Relaxed surfaces of BaPd2O3 (Cmmm)

Miller indices refer to the conventional cell with roughly a = 4.1 Å, b = 12.5 Å, c = 3.7 Å. A slab's termination, or an adsorbate's site, needn't be the most stable one. Unless it was free, the lattice is the bulk crystal's, which may come from another functional.

A (001) slab (8 Ba, 24 O and 16 Pd atoms), relaxed in r2SCAN with the first 22 atoms held:
48
Lattice="6.5404 0 0 -2.5295 7.7316 0 0 0 31.1074" pbc="T T F"
O 0 0 13.64
Pd 1.917 0.627 13.64
O 3.835 1.255 13.64
O 1.441 2.611 13.64
Pd 3.359 3.239 13.64
O -1.265 3.866 13.64
Pd 0.652 4.493 13.64
O 2.57 5.12 13.64
O 0.176 6.477 13.64
Pd 2.094 7.104 13.64
Ba -0.632 1.933 15.554
Ba -1.897 5.799 15.554
O 0 0 17.467
Pd 1.917 0.627 17.467
O 3.835 1.255 17.467
O 1.441 2.611 17.467
Pd 3.359 3.239 17.467
O -1.265 3.866 17.467
Pd 0.652 4.493 17.467
O 2.57 5.12 17.467
O 0.176 6.477 17.467
Pd 2.094 7.104 17.467
Ba -0.632 1.933 8.042
O 3.815 1.236 9.262
O 1.461 2.63 9.262
Pd 1.901 0.602 9.556
Pd 3.374 3.264 9.556
Pd 0.621 4.511 9.719
Pd 2.125 7.086 9.719
O -0.055 0.234 9.898
O 5.331 3.632 9.898
O 2.534 5.1 9.987
O 0.212 6.497 9.987
Ba -1.897 5.799 11.585
Ba -0.632 1.933 11.815
Ba -1.897 5.799 19.293
Ba -0.632 1.933 19.523
O 3.799 1.234 21.12
O 1.477 2.632 21.12
O -1.32 4.1 21.209
O 4.066 7.497 21.209
Pd 1.886 0.646 21.388
Pd 3.389 3.22 21.388
Pd 0.637 4.468 21.551
Pd 2.11 7.13 21.551
O 2.55 5.102 21.845
O 0.196 6.495 21.845
Ba -1.897 5.799 23.065

A (001) slab (4 Ba, 12 O and 8 Pd atoms), relaxed in r2SCAN with the first 12 atoms held:
24
Lattice="4.0674 0 0 2.0337 6.2162 0 0 0 29.194" pbc="T T F"
O 0 0 11.727
Pd 4.067 2.017 11.727
O 2.034 2.181 11.727
O 4.067 4.035 11.727
Pd 2.034 4.199 11.727
Ba 2.034 0 13.64
O 0 0 15.554
Pd 4.067 2.017 15.554
O 2.034 2.181 15.554
O 4.067 4.035 15.554
Pd 2.034 4.199 15.554
Ba 2.034 0 17.467
Pd 4.067 1.962 7.78
O 2.034 2.244 7.829
O 4.067 3.972 7.829
Pd 2.034 4.254 7.78
O 0 0 8.122
Ba 2.034 0 9.703
O 0 0 19.504
Pd 4.067 2.059 19.502
Pd 2.034 4.157 19.502
O 2.034 2.092 19.674
O 4.067 4.124 19.674
Ba 2.034 0 21.088
